Relaxed structures from a DFT study of S on C's site at the single Shockley stacking fault (4,2) on (0001) in SiC (P63mc)

They can include metastable forms and reference structures, such as a clean host or a free molecule. Learned potentials proposed many of the starting structures, and made any amorphous part.

A guest at one site (C143SSi144), relaxed in r2SCAN:
288
Lattice="9.2357 -5.3322 0 0 10.6644 0 -1.5393 -0.8887 30.214" pbc="T T T"
C 4.618 -2.667 1.889
C 7.697 -2.666 1.89
C 0.001 0 1.89
C 3.079 -0.001 1.89
C 6.158 0 1.889
C 1.54 2.666 1.89
C 4.619 2.666 1.89
C 7.698 2.666 1.889
C 0.001 5.331 1.889
C 3.08 5.331 1.889
C 6.158 5.332 1.889
C 1.54 7.998 1.89
Si 6.158 -3.555 2.51
Si 1.54 -0.889 2.51
Si 4.619 -0.889 2.51
Si 7.697 -0.889 2.51
Si 0.001 1.777 2.51
Si 3.08 1.777 2.51
Si 6.159 1.778 2.51
Si 1.541 4.444 2.51
Si 4.62 4.444 2.51
Si 7.698 4.443 2.51
Si 0.001 7.108 2.51
Si 3.08 7.108 2.51
C 6.158 -3.553 4.399
C 1.542 -0.889 4.401
C 4.621 -0.888 4.4
C 7.697 -0.887 4.399
C 0.002 1.778 4.401
C 3.082 1.778 4.4
C 6.162 1.779 4.399
C 1.542 4.444 4.4
C 4.623 4.445 4.399
C 7.699 4.444 4.4
C 0.003 7.108 4.399
C 3.081 7.108 4.399
Si 7.695 -4.442 5.019
Si 3.083 -1.78 5.021
Si 6.159 -1.777 5.024
Si 1.543 0.89 5.019
Si 4.624 0.89 5.019
Si 7.7 0.889 5.025
Si 0.001 3.558 5.021
Si 3.084 3.557 5.019
Si 6.161 3.556 5.026
Si 1.542 6.221 5.024
Si 4.621 6.222 5.025
Si 0.002 8.883 5.019
C 7.694 -4.44 6.908
C 3.085 -1.783 6.91
C 6.161 -1.776 6.915
C 1.544 0.89 6.92
C 4.629 0.892 6.908
C 7.701 0.89 6.915
C -0.001 3.561 6.91
C 3.089 3.561 6.908
C 6.162 3.556 6.917
C 1.544 6.222 6.915
C 4.623 6.222 6.915
C 0.003 8.881 6.908
Si 4.626 -2.668 7.548
Si 7.699 -2.663 7.547
Si -0.015 -0.01 7.514
Si 3.104 -0.01 7.514
Si 6.166 0.001 7.548
Si 1.545 2.691 7.514
Si 4.625 2.669 7.546
Si 7.699 2.664 7.548
Si 0.004 5.338 7.548
Si 3.085 5.338 7.548
Si 6.158 5.333 7.548
Si 1.544 7.997 7.547
C 4.626 -2.664 9.443
C 7.701 -2.662 9.443
C -0.012 -0.009 9.417
C 3.108 -0.008 9.417
C 6.166 0.004 9.442
C 1.549 2.693 9.417
C 4.629 2.671 9.443
C 7.706 2.668 9.443
C 0.007 5.336 9.443
C 3.088 5.336 9.442
C 6.165 5.337 9.443
C 1.547 7.997 9.443
Si 1.547 0.891 9.776
Si 7.692 -4.434 10.07
Si 3.086 -1.79 10.07
Si 6.159 -1.769 10.079
Si 4.641 0.899 10.07
Si 7.703 0.89 10.075
Si -0.006 3.565 10.07
Si 3.1 3.568 10.07
Si 6.171 3.561 10.079
Si 1.548 6.216 10.079
Si 4.624 6.223 10.075
Si 0.008 8.876 10.07
C 7.667 -4.447 11.961
C 3.104 -1.803 11.959
C 6.156 -1.771 11.963
S 1.549 0.892 11.965
C 4.66 0.887 11.959
C 7.702 0.89 11.959
C -0.008 3.587 11.959
C 3.099 3.59 11.959
C 6.169 3.56 11.961
C 1.546 6.215 11.963
C 4.623 6.223 11.959
C -0.016 8.861 11.961
Si 6.13 -3.543 12.609
Si 4.625 -0.892 12.607
Si 7.68 -0.868 12.604
Si 6.195 1.793 12.604
Si 1.541 4.449 12.607
Si 7.691 4.439 12.607
Si 4.652 4.466 12.604
Si -0.002 7.077 12.609
Si 3.09 7.082 12.604
Si 1.544 -1.176 12.698
Si -0.245 1.923 12.698
Si 3.337 1.925 12.702
C 6.153 -3.553 14.488
C 1.54 -0.905 14.516
C 4.62 -0.889 14.485
C 7.693 -0.885 14.487
C -0.012 1.784 14.516
C 3.095 1.785 14.515
C 6.165 1.779 14.488
C 1.541 4.444 14.485
C 4.624 4.447 14.488
C 7.698 4.443 14.485
C 0.001 7.103 14.488
C 3.081 7.103 14.487
Si 4.617 -2.67 15.116
Si 7.668 -2.654 15.137
Si -0.011 -0.008 15.127
Si 3.091 -0.004 15.119
Si 6.157 0.003 15.122
Si 1.543 2.677 15.119
Si 4.641 2.678 15.137
Si 7.703 2.662 15.116
Si -0.002 5.331 15.116
Si 3.082 5.329 15.122
Si 6.158 5.338 15.116
Si 1.537 7.966 15.137
C 4.613 -2.668 17.002
C 7.688 -2.666 17.012
C -0.003 -0.003 17.003
C 3.076 -0.004 17
C 6.153 -0.002 17.003
C 1.536 2.664 17
C 4.621 2.667 17.012
C 7.694 2.664 17.002
C -0.003 5.327 17.002
C 3.076 5.328 17.003
C 6.155 5.33 17.002
C 1.537 7.989 17.012
Si 7.692 -4.447 17.633
Si 3.075 -1.782 17.636
Si 6.149 -1.777 17.635
Si 1.535 0.885 17.629
Si 4.617 0.886 17.632
Si 7.692 0.885 17.631
Si -0.005 3.553 17.636
Si 3.077 3.554 17.632
Si 6.159 3.555 17.639
Si 1.537 6.211 17.635
Si 4.614 6.217 17.631
Si -0.004 8.883 17.632
C 7.691 -4.447 19.526
C 3.073 -1.781 19.527
C 6.15 -1.781 19.527
C 1.534 0.885 19.523
C 4.612 0.885 19.525
C 7.691 0.885 19.525
C 3.073 3.55 19.525
C -0.005 3.55 19.527
C 6.153 3.552 19.529
C 1.534 6.215 19.527
C 4.613 6.217 19.525
C -0.005 8.883 19.526
Si 4.612 -2.67 20.149
Si 7.691 -2.67 20.148
Si -0.005 -0.004 20.147
Si 3.073 -0.004 20.148
Si 6.152 -0.003 20.148
Si 1.534 2.662 20.148
Si 4.613 2.662 20.148
Si 7.692 2.662 20.149
Si -0.005 5.328 20.149
Si 3.074 5.328 20.148
Si 6.152 5.329 20.149
Si 1.534 7.994 20.148
C 4.614 -2.669 22.037
C 7.692 -2.669 22.036
C -0.003 -0.003 22.035
C 3.075 -0.003 22.036
C 6.153 -0.003 22.036
C 1.536 2.663 22.036
C 4.614 2.663 22.036
C 7.693 2.663 22.037
C -0.004 5.329 22.037
C 3.075 5.329 22.036
C 6.154 5.33 22.037
C 1.536 7.995 22.036
Si 6.154 -3.557 22.666
Si 1.536 -0.892 22.665
Si 4.614 -0.891 22.665
Si 7.693 -0.892 22.665
Si -0.004 1.775 22.665
Si 3.075 1.775 22.665
Si 6.154 1.775 22.665
Si 1.536 4.44 22.665
Si 4.615 4.441 22.665
Si 7.693 4.441 22.665
Si -0.003 7.107 22.666
Si 3.075 7.106 22.665
C 6.155 -3.557 24.559
C 1.537 -0.891 24.558
C 4.615 -0.891 24.558
C 7.694 -0.891 24.559
C -0.002 1.775 24.558
C 3.076 1.775 24.559
C 6.155 1.775 24.559
C 1.537 4.441 24.558
C 4.616 4.441 24.559
C 7.694 4.441 24.559
C -0.002 7.107 24.559
C 3.076 7.107 24.559
Si 4.616 -2.668 25.18
Si 7.694 -2.668 25.181
Si -0.002 -0.002 25.18
Si 3.076 -0.002 25.18
Si 6.155 -0.002 25.181
Si 1.537 2.664 25.18
Si 4.616 2.664 25.181
Si 7.694 2.664 25.18
Si -0.002 5.33 25.18
Si 3.076 5.33 25.181
Si 6.155 5.33 25.18
Si 1.537 7.996 25.181
C 4.616 -2.668 27.069
C 7.695 -2.668 27.069
C -0.001 -0.002 27.069
C 3.077 -0.002 27.069
C 6.156 -0.002 27.069
C 1.538 2.665 27.069
C 4.617 2.665 27.069
C 7.695 2.665 27.069
C -0.001 5.331 27.069
C 3.077 5.331 27.069
C 6.156 5.331 27.069
C 1.538 7.997 27.069
Si 7.695 -4.445 27.692
Si 3.077 -1.779 27.692
Si 6.156 -1.779 27.692
Si 1.538 0.887 27.693
Si 4.617 0.887 27.692
Si 7.695 0.887 27.692
Si -0.001 3.553 27.692
Si 3.078 3.553 27.692
Si 6.156 3.553 27.692
Si 1.538 6.219 27.692
Si 4.617 6.219 27.692
Si -0.001 8.886 27.692
C 7.696 -4.444 29.581
C 3.078 -1.778 29.581
C 6.157 -1.778 29.581
C 1.539 0.888 29.581
C 4.618 0.888 29.581
C 7.696 0.888 29.581
C 0 3.554 29.581
C 3.079 3.554 29.581
C 6.157 3.554 29.581
C 1.539 6.22 29.581
C 4.618 6.22 29.581
C 0 8.886 29.581
Si 6.157 -3.556 30.209
Si -1.539 -0.889 30.209
Si 1.539 -0.89 30.209
Si 4.618 -0.889 30.209
Si 0 1.777 30.209
Si 3.079 1.777 30.209
Si 6.157 1.777 30.209
Si -1.539 4.442 30.209
Si 1.54 4.443 30.209
Si 4.618 4.443 30.209
Si 0 7.109 30.209
Si 3.078 7.109 30.209

A guest at one site (C143SSi144, net moment 1 μB), relaxed in r2SCAN with forces of up to 0.12 eV/Å left:
288
Lattice="9.2357 -5.3322 0 0 10.6644 0 -1.5393 -0.8887 30.214" pbc="T T T"
Si 7.668 -2.656 0.007
Si 6.16 -0.003 0.003
Si 9.211 0.017 0.007
Si 7.721 2.675 0.007
Si 3.077 5.336 0.003
Si 6.178 5.349 0.007
Si 9.23 5.329 0.003
Si 1.533 7.969 0.007
Si 4.62 7.969 0.007
Si 3.077 -0.294 0.101
Si 1.283 2.812 0.101
Si 4.868 2.811 0.1
C 4.616 -2.674 1.903
C 7.687 -2.668 1.903
C -0.002 -0.001 1.901
C 3.074 -0.024 1.928
C 6.152 -0.001 1.901
C 1.516 2.674 1.928
C 4.632 2.675 1.927
C 7.697 2.664 1.903
C -0.007 5.335 1.903
C 3.075 5.328 1.901
C 6.155 5.334 1.903
C 1.533 7.991 1.903
Si 6.154 -3.557 2.541
Si 7.692 -0.891 2.534
Si 3.076 1.776 2.53
Si 7.693 4.442 2.534
Si -0.003 7.108 2.541
Si 3.075 7.107 2.534
Si 1.519 -0.905 2.552
Si 4.631 -0.904 2.551
Si -0.024 1.768 2.552
Si 6.173 1.767 2.551
Si 1.533 4.463 2.551
Si 4.617 4.462 2.551
C 6.155 -3.556 4.423
C 1.534 -0.892 4.427
C 4.619 -0.892 4.425
C 7.695 -0.89 4.419
C -0.005 1.775 4.427
C 3.077 1.776 4.41
C 6.159 1.775 4.426
C 1.537 4.446 4.425
C 4.616 4.446 4.426
C 7.694 4.442 4.418
C -0.002 7.109 4.423
C 3.077 7.109 4.419
Si 4.617 0.886 5.049
Si 3.076 3.556 5.049
Si 7.691 -4.447 5.054
Si 3.078 -1.78 5.053
Si 6.158 -1.78 5.054
Si 1.536 0.887 5.051
Si 7.698 0.886 5.056
Si -0.003 3.555 5.053
Si 6.158 3.555 5.053
Si 1.537 6.223 5.054
Si 4.616 6.224 5.056
Si -0.006 8.884 5.054
C 7.695 -4.445 6.935
C 3.078 -1.778 6.933
C 6.157 -1.778 6.935
C 1.539 0.889 6.932
C 4.616 0.889 6.931
C 7.696 0.888 6.935
C -0.001 3.555 6.933
C 3.078 3.554 6.931
C 6.157 3.555 6.933
C 1.539 6.221 6.935
C 4.617 6.221 6.935
C -0.002 8.887 6.935
Si 4.618 -2.666 7.568
Si 7.697 -2.666 7.568
Si 0 0 7.567
Si 3.078 0 7.566
Si 6.157 0 7.567
Si 1.539 2.666 7.566
Si 4.618 2.666 7.566
Si 7.696 2.666 7.568
Si 0 5.332 7.568
Si 3.078 5.332 7.567
Si 6.156 5.332 7.568
Si 1.539 7.999 7.568
C 4.619 -2.665 9.456
C 7.698 -2.665 9.456
C 0.002 0.001 9.455
C 3.08 0.001 9.454
C 6.158 0.001 9.455
C 1.541 2.667 9.454
C 4.619 2.667 9.455
C 7.698 2.667 9.456
C 0.002 5.333 9.456
C 3.08 5.333 9.455
C 6.158 5.333 9.456
C 1.541 7.999 9.456
Si 7.698 -4.443 10.083
Si 3.08 -1.776 10.082
Si 6.158 -1.776 10.083
Si 1.541 0.89 10.082
Si 4.619 0.89 10.082
Si 7.697 0.889 10.082
Si 0.001 3.555 10.082
Si 3.08 3.555 10.082
Si 6.158 3.555 10.082
Si 1.541 6.222 10.082
Si 4.619 6.222 10.082
Si 0.001 8.888 10.083
C 7.697 -4.443 11.965
C 3.079 -1.777 11.966
C 6.158 -1.777 11.965
C 1.54 0.889 11.965
C 4.618 0.889 11.965
C 7.697 0.889 11.966
C 0.001 3.555 11.966
C 3.079 3.555 11.965
C 6.157 3.555 11.966
C 1.54 6.221 11.965
C 4.618 6.221 11.966
C 0 8.887 11.965
Si 6.157 -3.555 12.592
Si 1.54 -0.888 12.593
Si 4.618 -0.889 12.592
Si 7.697 -0.888 12.593
Si 0.001 1.778 12.593
Si 3.079 1.777 12.592
Si 6.158 1.778 12.592
Si 1.539 4.443 12.592
Si 4.619 4.444 12.592
Si 7.696 4.443 12.592
Si 0 7.11 12.592
Si 3.079 7.11 12.593
C 6.157 -3.555 14.478
C 1.539 -0.889 14.478
C 4.618 -0.888 14.478
C 7.697 -0.889 14.478
C 0 1.777 14.478
C 3.079 1.778 14.478
C 6.157 1.777 14.478
C 1.54 4.444 14.478
C 4.618 4.444 14.478
C 7.697 4.444 14.478
C 0 7.11 14.478
C 3.079 7.11 14.478
Si 4.618 -2.666 15.101
Si 7.696 -2.666 15.102
Si 0 0 15.102
Si 3.079 0 15.102
Si 6.157 0 15.102
Si 1.54 2.666 15.102
Si 4.617 2.666 15.102
Si 7.697 2.666 15.101
Si 0.001 5.333 15.101
Si 3.078 5.332 15.102
Si 6.158 5.333 15.101
Si 1.539 7.998 15.102
C 4.617 -2.667 16.988
C 7.696 -2.666 16.989
C 0 0 16.989
C 3.078 0 16.989
C 6.157 0 16.989
C 1.539 2.666 16.989
C 4.617 2.666 16.989
C 7.696 2.666 16.988
C -0.001 5.332 16.988
C 3.078 5.332 16.989
C 6.156 5.332 16.988
C 1.539 7.998 16.989
Si 7.696 -4.444 17.616
Si 3.078 -1.778 17.617
Si 6.156 -1.777 17.616
Si 1.538 0.888 17.617
Si 4.618 0.888 17.616
Si 7.695 0.888 17.616
Si -0.001 3.554 17.617
Si 3.078 3.555 17.616
Si 6.156 3.554 17.617
Si 1.539 6.22 17.616
Si 4.617 6.22 17.616
Si -0.001 8.887 17.616
C 7.695 -4.444 19.51
C 3.077 -1.778 19.51
C 6.155 -1.778 19.51
C 1.538 0.888 19.511
C 4.617 0.888 19.51
C 7.695 0.888 19.509
C -0.002 3.554 19.51
C 3.077 3.554 19.51
C 6.157 3.554 19.51
C 1.538 6.219 19.51
C 4.617 6.22 19.509
C -0.001 8.886 19.51
Si 4.617 -2.668 20.131
Si 7.694 -2.666 20.13
Si -0.002 -0.001 20.131
Si 3.078 -0.001 20.131
Si 6.157 0 20.131
Si 1.538 2.666 20.131
Si 4.618 2.666 20.13
Si 7.695 2.665 20.131
Si -0.002 5.332 20.131
Si 3.078 5.332 20.131
Si 6.155 5.332 20.131
Si 1.538 7.996 20.13
C 4.618 -2.668 22.019
C 7.694 -2.666 22.017
C -0.002 -0.001 22.02
C 3.079 -0.001 22.02
C 6.158 0 22.019
C 1.539 2.667 22.02
C 4.619 2.667 22.017
C 7.695 2.664 22.019
C -0.002 5.333 22.019
C 3.079 5.333 22.019
C 6.155 5.332 22.019
C 1.538 7.996 22.017
Si 1.539 -0.893 22.644
Si 4.622 -0.892 22.645
Si -0.004 1.779 22.644
Si 3.081 1.779 22.644
Si 1.539 4.449 22.645
Si 7.691 4.44 22.645
Si 6.157 -3.556 22.65
Si 7.696 -0.889 22.65
Si 6.156 1.777 22.65
Si 4.617 4.443 22.65
Si -0.001 7.11 22.65
Si 3.078 7.11 22.65
C 6.159 -3.556 24.546
C 1.54 -0.895 24.538
C 4.627 -0.894 24.537
C 7.698 -0.89 24.546
C -0.005 1.781 24.538
C 3.084 1.78 24.538
C 6.156 1.777 24.546
C 4.617 4.443 24.546
C 7.687 4.438 24.537
C 1.539 4.455 24.537
C 0 7.111 24.546
C 3.079 7.112 24.546
Si -0.011 -0.006 25.135
Si 3.089 -0.006 25.135
Si 1.54 2.678 25.135
Si 4.62 -2.671 25.17
Si 7.693 -2.665 25.17
Si 6.161 0 25.17
Si 4.62 2.667 25.17
Si 7.695 2.662 25.17
Si -0.003 5.336 25.17
Si 3.081 5.336 25.17
Si 6.153 5.333 25.17
Si 1.539 7.995 25.17
C -0.025 -0.015 27.033
C 3.103 -0.015 27.034
C 1.539 2.695 27.034
C 4.619 -2.669 27.061
C 7.694 -2.665 27.066
C 6.159 0 27.06
C 4.619 2.667 27.066
C 7.695 2.664 27.061
C -0.002 5.334 27.061
C 3.079 5.334 27.06
C 6.154 5.332 27.061
C 1.539 7.996 27.066
Si 1.538 0.888 27.353
Si 7.684 -4.444 27.68
Si 3.085 -1.788 27.682
Si 6.147 -1.772 27.69
Si 4.63 0.888 27.68
Si 7.695 0.888 27.679
Si -0.006 3.566 27.682
Si 3.084 3.566 27.68
Si 6.166 3.56 27.692
Si 1.539 6.209 27.69
Si 4.617 6.22 27.679
Si -0.007 8.877 27.68
C 7.661 -4.448 29.578
C 3.098 -1.807 29.58
C 6.15 -1.774 29.584
S 1.537 0.887 29.566
C 4.651 0.885 29.579
C 7.694 0.888 29.577
C -0.016 3.586 29.58
C 3.092 3.586 29.579
C 6.162 3.558 29.585
C 1.538 6.213 29.584
C 4.616 6.22 29.577
C -0.021 8.858 29.578

A guest at one site (C143SSi144), relaxed in r2SCAN:
288
Lattice="9.2357 -5.3322 0 0 10.6644 0 -1.5393 -0.8887 30.214" pbc="T T T"
S 0 0 1.823
C 4.622 -2.668 1.897
C 7.679 -2.64 1.904
C 3.11 0.002 1.904
C 6.157 0 1.889
C 7.683 2.638 1.904
C 1.557 2.692 1.904
C 4.614 2.664 1.897
C 0 5.337 1.897
C 3.079 5.332 1.889
C 6.126 5.335 1.904
C 1.553 7.97 1.904
Si 6.151 -3.551 2.532
Si 4.647 -0.896 2.523
Si 7.689 -0.86 2.523
Si 3.085 1.781 2.532
Si 6.136 1.756 2.523
Si 4.589 4.436 2.523
Si 1.547 4.473 2.523
Si 0 7.102 2.532
Si 3.1 7.088 2.523
Si 1.737 -1.002 2.606
Si 0 2.005 2.606
Si 7.499 4.33 2.606
C 6.156 -3.554 4.421
C 1.556 -0.898 4.447
C 4.624 -0.892 4.419
C 7.697 -0.882 4.419
C 0 1.797 4.447
C 3.08 1.778 4.421
C 6.152 1.774 4.419
C 4.612 4.44 4.419
C 7.68 4.434 4.447
C 1.54 4.45 4.419
C 0 7.108 4.421
C 3.084 7.106 4.419
Si 7.685 -4.437 5.055
Si 3.103 -1.791 5.072
Si 6.161 -1.775 5.051
Si 1.551 0.895 5.055
Si 4.618 0.885 5.051
Si 7.693 0.891 5.051
Si 6.133 3.541 5.072
Si 0 3.583 5.072
Si 3.075 3.557 5.051
Si 1.543 6.224 5.051
Si 4.618 6.217 5.051
Si 0 8.874 5.055
C 7.697 -4.443 6.934
C 3.085 -1.781 6.945
C 6.159 -1.777 6.935
C 1.54 0.889 6.934
C 4.617 0.887 6.935
C 7.696 0.891 6.935
C 0 3.562 6.945
C 3.077 3.555 6.935
C 6.152 3.552 6.945
C 1.54 6.223 6.935
C 4.619 6.22 6.935
C 0 8.887 6.934
Si 4.624 -2.669 7.574
Si 7.696 -2.664 7.572
Si 0 0 7.569
Si 3.081 0 7.572
Si 6.157 0 7.57
Si 1.54 2.668 7.572
Si 4.613 2.663 7.574
Si 7.696 2.665 7.572
Si 0 5.339 7.574
Si 3.079 5.332 7.57
Si 6.156 5.332 7.572
Si 1.541 7.997 7.572
C 4.62 -2.667 9.46
C 7.697 -2.666 9.458
C 0 0 9.456
C 3.079 0 9.458
C 6.158 0 9.458
C 1.539 2.666 9.458
C 4.617 2.665 9.46
C 7.697 2.667 9.458
C 0 5.334 9.46
C 3.079 5.333 9.458
C 6.158 5.332 9.458
C 1.54 7.999 9.458
Si 7.697 -4.443 10.086
Si 3.079 -1.777 10.086
Si 6.158 -1.777 10.087
Si 1.539 0.889 10.086
Si 4.618 0.888 10.087
Si 7.696 0.889 10.087
Si 0 3.556 10.086
Si 3.078 3.555 10.087
Si 6.157 3.555 10.086
Si 1.54 6.222 10.087
Si 4.618 6.221 10.087
Si 0 8.888 10.086
C 7.697 -4.443 11.967
C 3.079 -1.777 11.967
C 6.158 -1.777 11.967
C 1.539 0.889 11.966
C 4.618 0.889 11.967
C 7.696 0.889 11.967
C 0 3.555 11.967
C 3.079 3.555 11.967
C 6.157 3.555 11.967
C 1.54 6.221 11.967
C 4.618 6.221 11.967
C 0 8.888 11.967
Si 6.158 -3.555 12.597
Si 1.54 -0.888 12.597
Si 4.618 -0.889 12.597
Si 7.697 -0.888 12.597
Si 0 1.778 12.597
Si 3.079 1.778 12.597
Si 6.157 1.778 12.597
Si 1.54 4.444 12.597
Si 4.618 4.444 12.597
Si 7.697 4.444 12.597
Si 0 7.11 12.597
Si 3.079 7.11 12.597
C 6.158 -3.555 14.478
C 1.54 -0.888 14.478
C 4.618 -0.888 14.478
C 7.697 -0.888 14.478
C 0 1.778 14.478
C 3.079 1.778 14.478
C 6.157 1.778 14.478
C 1.54 4.444 14.478
C 4.618 4.444 14.478
C 7.697 4.444 14.478
C 0 7.11 14.478
C 3.079 7.11 14.478
Si 4.618 -2.666 15.107
Si 7.697 -2.666 15.107
Si 0 0 15.107
Si 3.079 0 15.107
Si 6.158 0 15.107
Si 1.54 2.666 15.107
Si 4.618 2.666 15.107
Si 7.697 2.666 15.108
Si 0 5.333 15.107
Si 3.079 5.333 15.107
Si 6.157 5.333 15.108
Si 1.54 7.999 15.107
C 4.618 -2.666 16.988
C 7.697 -2.666 16.988
C 0 0 16.988
C 3.079 0 16.988
C 6.158 0 16.988
C 1.54 2.666 16.988
C 4.618 2.666 16.988
C 7.697 2.666 16.988
C 0 5.333 16.988
C 3.079 5.333 16.988
C 6.157 5.333 16.988
C 1.54 7.999 16.988
Si 7.697 -4.443 17.623
Si 3.079 -1.777 17.622
Si 6.157 -1.777 17.622
Si 1.54 0.889 17.623
Si 4.618 0.889 17.622
Si 7.697 0.889 17.623
Si 0.001 3.555 17.622
Si 3.079 3.555 17.622
Si 6.157 3.555 17.623
Si 1.54 6.221 17.622
Si 4.618 6.221 17.623
Si 0 8.887 17.623
C 7.697 -4.443 19.509
C 3.079 -1.777 19.508
C 6.157 -1.777 19.508
C 1.54 0.889 19.51
C 4.618 0.889 19.508
C 7.697 0.889 19.51
C 0.001 3.555 19.508
C 3.079 3.555 19.508
C 6.157 3.555 19.509
C 1.54 6.221 19.508
C 4.618 6.221 19.51
C 0.001 8.887 19.509
Si 4.618 -2.665 20.137
Si 7.697 -2.665 20.135
Si 0.001 0 20.137
Si 3.08 0 20.137
Si 6.157 0 20.137
Si 1.54 2.667 20.137
Si 4.617 2.666 20.135
Si 7.697 2.666 20.137
Si 0.001 5.332 20.137
Si 3.078 5.333 20.137
Si 6.157 5.333 20.137
Si 1.541 7.998 20.135
C 4.618 -2.665 22.018
C 7.697 -2.663 22.014
C 0.001 0.001 22.018
C 3.08 0 22.018
C 6.157 0 22.018
C 1.54 2.668 22.018
C 4.616 2.665 22.014
C 7.697 2.666 22.018
C 0.001 5.332 22.018
C 3.078 5.332 22.018
C 6.157 5.333 22.018
C 1.542 7.997 22.014
Si 6.159 -3.551 22.65
Si 1.542 -0.891 22.65
Si 0 1.781 22.65
Si 6.154 1.777 22.65
Si 4.616 4.442 22.65
Si 0.004 7.109 22.65
Si 4.618 -0.888 22.656
Si 7.697 -0.887 22.653
Si 3.078 1.777 22.653
Si 1.54 4.444 22.656
Si 7.697 4.444 22.654
Si 3.08 7.109 22.653
C 6.159 -3.548 24.534
C 1.545 -0.893 24.535
C 4.618 -0.888 24.547
C 7.697 -0.885 24.542
C -0.001 1.785 24.535
C 3.076 1.776 24.542
C 6.151 1.776 24.534
C 1.54 4.444 24.547
C 4.613 4.439 24.534
C 7.697 4.444 24.542
C 0.007 7.108 24.534
C 3.082 7.108 24.542
Si 4.62 -2.668 25.171
Si 7.697 -2.662 25.168
Si 0.012 0.007 25.154
Si 3.076 0 25.171
Si 6.159 0.003 25.171
Si 1.538 2.665 25.171
Si 4.616 2.665 25.168
Si 7.697 2.653 25.154
Si -0.001 5.335 25.171
Si 3.082 5.332 25.171
Si 6.146 5.339 25.154
Si 1.543 7.997 25.168
C 0.034 0.02 27.02
C 7.697 2.627 27.02
C 6.124 5.352 27.02
C 4.616 -2.662 27.063
C 7.696 -2.671 27.05
C 3.084 0.001 27.063
C 6.155 -0.004 27.063
C 1.542 2.67 27.063
C 4.623 2.669 27.05
C 0.003 5.328 27.063
C 3.074 5.333 27.063
C 1.535 8.001 27.05
Si 7.697 -4.494 27.661
Si 3.073 -1.778 27.676
Si 6.161 -1.782 27.677
Si 1.544 0.892 27.666
Si 4.621 0.895 27.676
Si 7.697 0.884 27.666
Si -0.003 3.55 27.676
Si 3.085 3.555 27.676
Si 6.202 3.581 27.661
Si 1.537 6.227 27.677
Si 4.614 6.224 27.666
Si -0.044 8.913 27.661
Si 7.697 4.444 29.515
C 7.697 -4.371 29.567
C 3.086 -1.78 29.579
C 6.157 -1.77 29.58
C 1.533 0.885 29.585
C 4.612 0.885 29.58
C 7.697 0.896 29.585
C 6.096 3.519 29.568
C 0.001 3.562 29.579
C 3.073 3.552 29.58
C 1.546 6.217 29.58
C 4.624 6.218 29.585
C 0.062 8.851 29.567
Si 3.08 -3.555 30.198
Si 6.163 -3.542 30.195
Si 1.547 -0.9 30.195
Si 4.618 -0.888 30.187
Si -0.006 1.79 30.195
Si 3.077 1.777 30.198
Si 6.145 1.777 30.195
Si -1.539 4.445 30.198
Si 1.54 4.444 30.187
Si 4.611 4.433 30.195
Si 0.014 7.109 30.195
